Relaxed surfaces of Rb4NiPtAs4 (C2/m)

Miller indices refer to the conventional cell with roughly a = 14.4 Å, b = 6.9 Å, c = 6.2 Å, beta = 90.3°. A slab's termination, or an adsorbate's site, needn't be the most stable one. Unless it was free, the lattice is the bulk crystal's, which may come from another functional.

A (100) slab with CO added as an adsorbate (8 As, 1 C, 2 Ni, 1 O, 2 Pt and 8 Rb atoms), relaxed in r2SCAN with the first 10 atoms held:
22
Lattice="6.0533 0 0 0 6.7825 0 0 0 29.2433" pbc="T T F"
Rb 4.44 0 6.78
As 1.382 1.209 8.242
As 1.382 5.573 8.242
Rb 4.477 3.391 8.555
Pt 3.032 0 9.718
Ni 6.052 0 9.72
Rb 1.58 3.391 10.992
As 4.675 1.206 11.199
As 4.675 5.576 11.199
Rb 1.615 0 12.752
Rb 4.668 3.375 13.998
Rb 4.614 6.739 15.429
As 1.587 2.214 15.515
As 1.575 4.631 15.534
Pt 3.263 3.426 17.028
Ni 0.271 3.4 17.076
As 4.815 1.863 18.094
As 4.847 4.901 18.203
Rb 1.702 0.031 18.28
C 5.75 3.338 19.03
O 0.513 3.292 19.998
Rb 3.079 3.339 20.588

A (100) slab with CO added as an adsorbate (8 As, 1 C, 2 Ni, 1 O, 2 Pt and 8 Rb atoms), relaxed in r2SCAN with the first 10 atoms held:
22
Lattice="6.0533 0 0 0 6.7825 0 0 0 29.2433" pbc="T T F"
Rb 4.44 0 6.78
As 1.382 1.209 8.242
As 1.382 5.573 8.242
Rb 4.477 3.391 8.555
Pt 3.032 0 9.718
Ni 6.052 0 9.72
Rb 1.58 3.391 10.992
As 4.675 1.206 11.199
As 4.675 5.576 11.199
Rb 1.615 0 12.752
Rb 4.608 3.393 13.991
As 1.551 2.18 15.544
As 1.55 4.597 15.54
Rb 4.641 0.004 15.739
Ni 0.178 3.387 17.013
Pt 3.19 3.39 17.02
Rb 1.75 6.777 18.223
As 4.844 2.188 18.48
As 4.848 4.602 18.469
Rb 1.767 3.377 20.071
C 5.078 3.664 21.545
O 4.044 3.71 22.032

A (100) slab with CO added as an adsorbate (8 As, 1 C, 2 Ni, 1 O, 2 Pt and 8 Rb atoms), relaxed in r2SCAN with the first 10 atoms held:
22
Lattice="6.0533 0 0 0 6.7825 0 0 0 29.2433" pbc="T T F"
Rb 4.44 0 6.78
As 1.382 1.209 8.242
As 1.382 5.573 8.242
Rb 4.477 3.391 8.555
Pt 3.032 0 9.718
Ni 6.052 0 9.72
Rb 1.58 3.391 10.992
As 4.675 1.206 11.199
As 4.675 5.576 11.199
Rb 1.615 0 12.752
Rb 4.61 3.391 13.987
As 1.545 2.184 15.544
As 1.547 4.603 15.545
Rb 4.638 0.001 15.752
Ni 0.173 3.393 17.022
Pt 3.188 3.391 17.02
Rb 1.752 0.004 18.223
As 4.832 2.184 18.487
As 4.832 4.603 18.488
Rb 1.801 3.397 20.021
C 3.581 6.778 20.876
O 4.318 0.014 21.742

A (100) slab (8 As, 2 Ni, 2 Pt and 8 Rb atoms), relaxed in r2SCAN with the first 10 atoms held:
20
Lattice="6.0533 0 0 0 6.7825 0 0 0 29.2433" pbc="T T F"
Rb 4.44 0 6.78
As 1.382 1.209 8.242
As 1.382 5.573 8.242
Rb 4.477 3.391 8.555
Pt 3.032 0 9.718
Ni 6.052 0 9.72
Rb 1.58 3.391 10.992
As 4.675 1.206 11.199
As 4.675 5.576 11.199
Rb 1.615 0 12.752
Rb 4.607 3.39 14
As 1.547 2.182 15.552
As 1.547 4.601 15.552
Rb 4.644 6.782 15.75
Ni 0.171 3.391 17.026
Pt 3.19 3.391 17.029
Rb 1.746 0.001 18.194
As 4.84 2.181 18.5
As 4.84 4.601 18.5
Rb 1.776 3.392 19.967
